Relaxed crystal structures

PaMnGe (C2/m), relaxed in r2SCAN:
{"group": "C2/m", "cell": {"a": 10.826, "b": 4.406, "c": 4.674, "beta": 104.77}, "sites": [["Pa", "4i", 0.13, 0, 0.3335], ["Mn", "4i", 0.1829, 0, 0.8103], ["Ge", "4i", 0.4067, 0, 0.1598]]}

PaGe3 (Pm-3m), relaxed in r2SCAN:
{"group": "Pm-3m", "cell": {"a": 4.254}, "sites": [["Pa", "1a", 0, 0, 0], ["Ge", "3c", 0, 0.5, 0.5]]}

PaGe (Fm-3m), relaxed in PBEsol:
{"group": "Fm-3m", "cell": {"a": 5.778}, "sites": [["Pa", "4a", 0, 0, 0], ["Ge", "4b", 0.5, 0.5, 0.5]]}

Pa2Sn5Ge (P4/mmm), relaxed in r2SCAN:
{"group": "P4/mmm", "cell": {"a": 4.527, "c": 9.353}, "sites": [["Pa", "1a", 0, 0, 0], ["Pa", "1b", 0, 0, 0.5], ["Ge", "1c", 0.5, 0.5, 0], ["Sn", "1d", 0.5, 0.5, 0.5], ["Sn", "4i", 0, 0.5, 0.2464]]}

PaSn2Ge (P4/mmm), relaxed in r2SCAN:
{"group": "P4/mmm", "cell": {"a": 4.363, "c": 4.835}, "sites": [["Pa", "1a", 0, 0, 0], ["Ge", "1c", 0.5, 0.5, 0], ["Sn", "2e", 0, 0.5, 0.5]]}

Pa3Ge (Pm-3m), relaxed in PBEsol:
{"group": "Pm-3m", "cell": {"a": 4.42}, "sites": [["Ge", "1a", 0, 0, 0], ["Pa", "3c", 0, 0.5, 0.5]]}

PaRe2Ge (Fm-3m), relaxed in PBEsol:
{"group": "Fm-3m", "cell": {"a": 6.506}, "sites": [["Pa", "4a", 0, 0, 0], ["Ge", "4b", 0.5, 0.5, 0.5], ["Re", "8c", 0.25, 0.25, 0.25]]}

PaAl2Ge (P4/mmm), relaxed in r2SCAN:
{"group": "P4/mmm", "cell": {"a": 4.195, "c": 4.425}, "sites": [["Pa", "1a", 0, 0, 0], ["Ge", "1c", 0.5, 0.5, 0], ["Al", "2e", 0, 0.5, 0.5]]}

PaNi2Ge2 (I4/mmm), relaxed in PBEsol:
{"group": "I4/mmm", "cell": {"a": 4.046, "c": 9.491}, "sites": [["Pa", "2a", 0, 0, 0], ["Ni", "4d", 0, 0.5, 0.25], ["Ge", "4e", 0, 0, 0.3716]]}

Pa2GeSi5 (P4/mmm), relaxed in r2SCAN:
{"group": "P4/mmm", "cell": {"a": 4.14, "c": 8.221}, "sites": [["Pa", "1a", 0, 0, 0], ["Pa", "1b", 0, 0, 0.5], ["Ge", "1c", 0.5, 0.5, 0], ["Si", "1d", 0.5, 0.5, 0.5], ["Si", "4i", 0, 0.5, 0.2539]]}

PaGeSb (P4/nmm), relaxed in PBEsol:
{"group": "P4/nmm", "origin": 2, "cell": {"a": 4.149, "c": 8.323}, "sites": [["Ge", "2a", 0.75, 0.25, 0], ["Pa", "2c", 0.25, 0.25, 0.2621], ["Sb", "2c", 0.25, 0.25, 0.641]]}

Pa2AlGe5 (P4/mmm), relaxed in r2SCAN:
{"group": "P4/mmm", "cell": {"a": 4.321, "c": 8.265}, "sites": [["Pa", "1a", 0, 0, 0], ["Pa", "1b", 0, 0, 0.5], ["Al", "1c", 0.5, 0.5, 0], ["Ge", "1d", 0.5, 0.5, 0.5], ["Ge", "4i", 0, 0.5, 0.2435]]}
